Relaxed surfaces of RhOs3Te8 (R-3)

Miller indices refer to the conventional cell with roughly a = 9.1 Å, c = 11.2 Å. A slab's termination, or an adsorbate's site, needn't be the most stable one. Unless it was free, the lattice is the bulk crystal's, which may come from another functional.

A (10-11) slab (6 Os, 2 Rh and 16 Te atoms), relaxed in r2SCAN with the first 12 atoms held:
24
Lattice="6.4527 0 0 -0.0195 6.4526 0 0 0 25.7412" pbc="T T F"
Te 2.395 0.823 10.402
Te 0.819 4.021 10.41
Os 3.197 3.207 11.25
Rh 6.414 6.433 11.25
Te 5.575 2.393 12.09
Te 3.999 5.591 12.099
Te 2.359 2.366 13.643
Te 0.796 5.577 13.665
Os 6.414 3.197 14.476
Os 3.178 6.423 14.476
Te 5.578 0.817 15.288
Te 4.016 4.028 15.31
Te 2.332 2.308 7.176
Te 0.853 5.525 7.191
Os 3.154 0.02 8.153
Os 0.049 3.236 8.159
Te 5.602 0.822 8.71
Te 4.041 4.034 8.768
Te 2.392 0.741 16.961
Te 0.811 3.962 16.952
Os 3.265 3.182 17.564
Rh 6.352 6.39 17.572
Te 5.54 2.244 18.538
Te 4.071 5.462 18.561

A (11-20) slab (9 Os, 3 Rh and 24 Te atoms), relaxed in r2SCAN with the first 14 atoms held:
36
Lattice="6.4527 0 0 -0.039 9.1116 0 0 0 28.0084" pbc="T T F"
Te 0.839 2.258 11.679
Te 4.018 4.562 11.76
Os 3.217 2.278 12.849
Os 3.197 6.834 12.849
Te 5.578 8.006 12.823
Te 0.816 5.662 12.875
Te 2.376 9.106 13.938
Te 5.594 2.298 14.018
Rh 0 0 15.134
Te 2.378 3.378 15.134
Os -0.019 4.556 15.134
Te 4.036 5.733 15.134
Te 0.819 6.813 16.249
Te 4.038 0.006 16.329
Te 3.538 9.075 7.207
Te 0.736 1.134 8.24
Te 5.519 3.435 8.272
Os 3.216 2.23 8.478
Os 3.244 6.916 8.521
Te 5.726 6.852 9.219
Te 2.357 4.588 9.355
Os 0.023 0.005 10.589
Te 4.072 1.154 10.596
Rh 6.418 4.554 10.588
Te 2.372 7.957 10.619
Te 5.619 3.429 17.335
Te 0.859 1.137 17.406
Os 3.25 2.278 17.4
Os 3.189 6.838 17.403
Te 5.563 6.846 18.592
Te 2.535 4.539 18.716
Rh 0.037 4.49 19.43
Os 0.017 0.074 19.5
Te 2.281 7.96 19.696
Te 3.976 1.168 19.765
Te 0.322 2.333 20.757

A (01-12) slab (9 Os, 3 Rh and 24 Te atoms), relaxed in r2SCAN with the first 14 atoms held:
36
Lattice="6.4527 0 0 0 9.1392 0 0 0 27.9758" pbc="T T F"
Te 4.016 4.57 11.746
Te 0.796 6.828 11.674
Os 3.178 2.285 12.846
Te 0.8 3.454 12.826
Os 3.178 6.854 12.846
Te 5.555 1.115 12.866
Te 2.339 0 13.947
Te 5.559 6.881 14.018
Os 6.394 0 15.124
Te 3.979 3.374 15.13
Rh 6.394 4.57 15.124
Te 2.356 5.765 15.118
Te 0.777 2.259 16.23
Te 3.997 0 16.302
Te 3.563 0.054 7.218
Te 0.732 8.01 8.24
Te 5.506 5.718 8.302
Os 3.258 2.213 8.527
Os 3.196 6.926 8.489
Te 5.743 2.313 9.235
Te 2.338 4.554 9.37
Rh 6.439 -0.001 10.592
Te 2.397 1.184 10.611
Os 6.412 4.578 10.589
Te 4.012 7.975 10.61
Te 0.799 7.989 17.348
Os 3.146 2.277 17.375
Te 5.55 5.71 17.358
Os 3.181 6.856 17.382
Te 5.504 2.362 18.62
Te 2.447 4.561 18.696
Os 6.437 4.666 19.426
Rh 6.313 9.083 19.443
Te 2.192 1.138 19.598
Te 3.866 7.966 19.743
Te 0.236 6.8 20.757

A (02-21) slab (9 Os, 3 Rh and 24 Te atoms), relaxed in r2SCAN with the first 15 atoms held:
36
Lattice="9.1116 0 0 -4.5282 7.9068 0 0 0 25.5497" pbc="T T F"
Te 3.368 3.329 10.901
Te -2.302 5.234 10.919
Te 3.453 7.273 10.876
Te 2.274 0.064 11.847
Te 5.716 1.968 11.865
Te 1.102 5.932 11.89
Te -0.011 2.678 12.828
Os 4.528 0.016 13.248
Rh 9.084 0.016 13.248
Os 2.264 3.969 13.248
Os 6.82 3.969 13.248
Te 4.54 5.261 13.668
Te 3.426 2.007 14.606
Te -1.188 5.97 14.631
Te 2.254 7.875 14.648
Te 2.897 2.505 7.364
Te 5.677 3.282 8.095
Te 2.295 5.231 8.071
Te -3.828 7.489 8.196
Te 0.054 7.835 8.964
Os 2.251 1.32 9.56
Os 6.763 1.338 9.614
Os 4.571 5.287 9.559
Rh 0.069 5.26 9.652
Te -0.036 2.63 9.896
Te 6.81 2.696 15.537
Te 1.151 4.601 15.626
Te 1.108 0.744 15.658
Te 4.559 5.296 16.592
Rh 4.598 2.63 16.757
Os -0.246 2.714 16.948
Os -2.271 6.644 16.854
Os 2.266 6.649 16.855
Te 4.521 0.076 17.5
Te 8.283 0.459 18.203
Te -1.1 4.753 18.312
